Relaxed surfaces of La2Pd4GaGe3 (P4mm)

Miller indices refer to the conventional cell with roughly a = 4.4 Å, c = 10.1 Å. A slab's termination, or an adsorbate's site, needn't be the most stable one. Unless it was free, the lattice is the bulk crystal's, which may come from another functional.

A (001) slab (2 Ga, 6 Ge, 4 La and 8 Pd atoms), relaxed in r2SCAN with the first 10 atoms held:
20
Lattice="4.3978 0 0 0 4.3978 0 0 0 34.512" pbc="T T F"
La 0 0 12.826
Ge 2.199 2.199 14.115
Pd 2.199 0 15.348
Pd 0 2.199 15.348
Ga 0 0 16.589
La 2.199 2.199 17.923
Ge 0 0 19.148
Pd 2.199 0 20.417
Pd 0 2.199 20.417
Ge 2.199 2.199 21.701
La 2.199 2.199 8.137
Ge 0 0 8.927
Pd 2.199 0 10.293
Pd 0 2.199 10.293
Ge 2.199 2.199 11.641
La 0 0 22.889
Ge 2.199 2.199 24.224
Pd 2.199 0 25.432
Pd 0 2.199 25.432
Ga 0 0 26.588

A (103) slab (4 Ga, 12 Ge, 8 La and 16 Pd atoms), relaxed in r2SCAN with the first 20 atoms held:
40
Lattice="4.3978 0 0 0 16.6172 0 0 0 25.0124" pbc="T T F"
Pd 0 6.354 10.508
Pd 2.199 14.652 10.494
Ge 0 3.837 10.838
Ge 2.199 12.157 10.852
La 2.199 1.346 11.201
La 0 9.627 11.165
Ge 2.199 7.135 11.527
Ga 0 15.407 11.479
Pd 2.199 4.609 11.845
Pd 0 12.906 11.831
Pd 0 2.863 13.182
Pd 2.199 11.16 13.167
Ge 0 0.346 13.511
Ge 2.199 8.665 13.526
La 0 6.136 13.839
La 2.199 14.472 13.875
Ge 2.199 3.643 14.201
Ga 0 11.915 14.153
Pd 2.199 1.117 14.519
Pd 0 9.415 14.504
Pd 2.199 1.361 8.232
Ge 0 7.214 8.18
Ge 2.199 15.518 8.181
Pd 0 9.689 8.252
La 2.199 4.892 8.639
La 0 13.122 8.576
Ga 0 2.33 8.685
Ge 2.199 10.748 8.661
Pd 2.199 8.073 9.103
Pd 0 16.322 9.108
Pd 2.199 7.631 15.86
Pd 0 15.999 15.92
Ge 0 13.34 16.34
La 0 2.598 16.421
Ge 2.199 4.979 16.43
La 2.199 10.954 16.394
Ge 2.199 0.245 16.831
Pd 0 6.017 16.801
Ga 0 8.463 16.801
Pd 2.199 14.384 16.797

A (104) slab (5 Ga, 15 Ge, 10 La and 20 Pd atoms), relaxed in r2SCAN with the first 15 atoms held:
50
Lattice="4.3978 0 0 0 20.2858 0 0 0 26.5806" pbc="T T F"
Pd 0 8.189 12.19
Ga 0 10.714 12.171
La 2.199 13.285 12.233
Ge 0 15.802 12.2
Pd 0 18.341 12.206
La 0 1.212 13.288
Ge 2.199 3.761 13.311
Pd 2.199 6.282 13.285
Pd 2.199 16.434 13.301
Ge 2.199 18.98 13.319
Pd 0 4.375 14.38
Ga 0 6.9 14.362
La 2.199 9.471 14.423
Ge 0 11.988 14.391
Pd 0 14.527 14.396
Ge 0 3.041 8.002
La 2.199 0.808 8.152
Pd 0 5.516 8.228
Ge 2.199 6.51 8.683
Pd 2.199 3.876 8.854
La 0 8.831 9.011
Ge 2.199 11.22 8.996
Pd 2.199 13.671 9.304
Ge 0 19.45 9.839
Ga 0 14.572 9.888
Pd 0 11.937 9.957
Pd 0 1.664 10.174
La 2.199 17.102 10.18
Ge 2.199 2.508 11.12
La 0 5.001 11.126
Ge 2.199 7.497 11.072
Pd 2.199 20.17 11.077
Pd 2.199 10.002 11.174
Pd 2.199 12.72 15.389
Pd 2.199 2.472 15.499
Ge 2.199 15.222 15.538
La 0 17.673 15.462
Ge 2.199 20.227 15.526
Pd 0 0.625 16.528
Ga 0 3.111 16.54
La 2.199 5.673 16.452
Pd 0 10.675 16.636
Ge 0 8.021 16.741
Pd 2.199 8.994 17.309
Ge 2.199 11.471 17.556
La 0 13.854 17.554
Pd 2.199 18.849 17.648
Ge 2.199 16.192 17.94
Pd 0 17.157 18.401
Ga 0 19.588 18.607

A (102) slab (8 Ga, 24 Ge, 16 La and 32 Pd atoms), relaxed in r2SCAN with the first 26 atoms held:
80
Lattice="4.3978 0 0 0 26.7903 0 0 0 28.94" pbc="T T F"
Pd 0 4.273 12.807
La 0 7.612 12.798
Pd 0 10.957 12.795
Pd 0 17.669 12.807
La 0 21.007 12.798
Pd 0 24.353 12.795
Ge 0 1.873 13.632
Ge 0 15.268 13.632
Ge 2.199 5.242 13.65
Ge 2.199 18.637 13.65
Pd 2.199 2.83 14.466
Pd 2.199 9.514 14.454
La 2.199 12.9 14.486
Pd 2.199 16.225 14.466
Pd 2.199 22.909 14.454
La 2.199 26.295 14.486
Ge 2.199 7.14 15.303
Ga 0 10.45 15.269
Ge 2.199 20.535 15.303
Ga 0 23.845 15.269
Pd 0 1.386 16.124
La 0 4.724 16.115
Pd 0 8.07 16.112
Pd 0 14.781 16.124
La 0 18.119 16.115
Pd 0 21.465 16.112
Pd 2.199 15.228 8.234
La 2.199 18.768 8.203
Pd 2.199 1.648 8.293
Ga 0 16.306 8.362
Ga 0 2.698 8.626
Ge 2.199 26.032 8.723
Ge 2.199 12.829 8.801
Pd 0 13.824 9.424
Pd 0 0.234 9.454
La 0 10.536 9.592
La 0 23.85 9.56
Pd 0 20.454 9.703
Pd 0 7.119 9.905
Ge 2.199 21.598 10.02
Ge 2.199 8.226 10.051
Ge 0 18.042 10.344
Ge 0 4.703 10.358
La 2.199 2.429 11.136
Pd 2.199 5.721 11.088
Pd 2.199 19.165 11.147
Pd 2.199 12.359 11.248
La 2.199 15.785 11.163
Pd 2.199 25.756 11.215
Ga 0 13.349 11.946
Ge 2.199 23.351 11.944
Ga 0 26.744 11.949
Ge 2.199 9.944 11.968
Ge 2.199 2.447 16.969
Ge 0 12.374 16.983
Ge 2.199 15.798 16.996
Ge 0 25.74 17.036
Pd 2.199 0.024 17.588
Pd 2.199 13.36 17.716
Pd 2.199 6.612 17.794
La 2.199 9.952 17.836
Pd 2.199 19.962 17.801
La 2.199 23.406 17.782
Ga 0 21.076 18.543
Ga 0 7.624 18.595
Ge 2.199 4.103 18.937
Ge 2.199 17.544 18.931
Pd 0 5.202 19.01
Pd 0 18.669 19.23
La 0 1.746 19.314
La 0 15.278 19.356
Pd 0 12.055 19.485
Pd 0 25.189 19.585
Ge 2.199 26.257 20.079
Ge 2.199 13.07 20.205
Ge 0 9.661 20.271
Ge 0 22.717 20.553
Pd 2.199 10.66 20.693
Pd 2.199 23.826 20.702
La 2.199 20.374 20.75
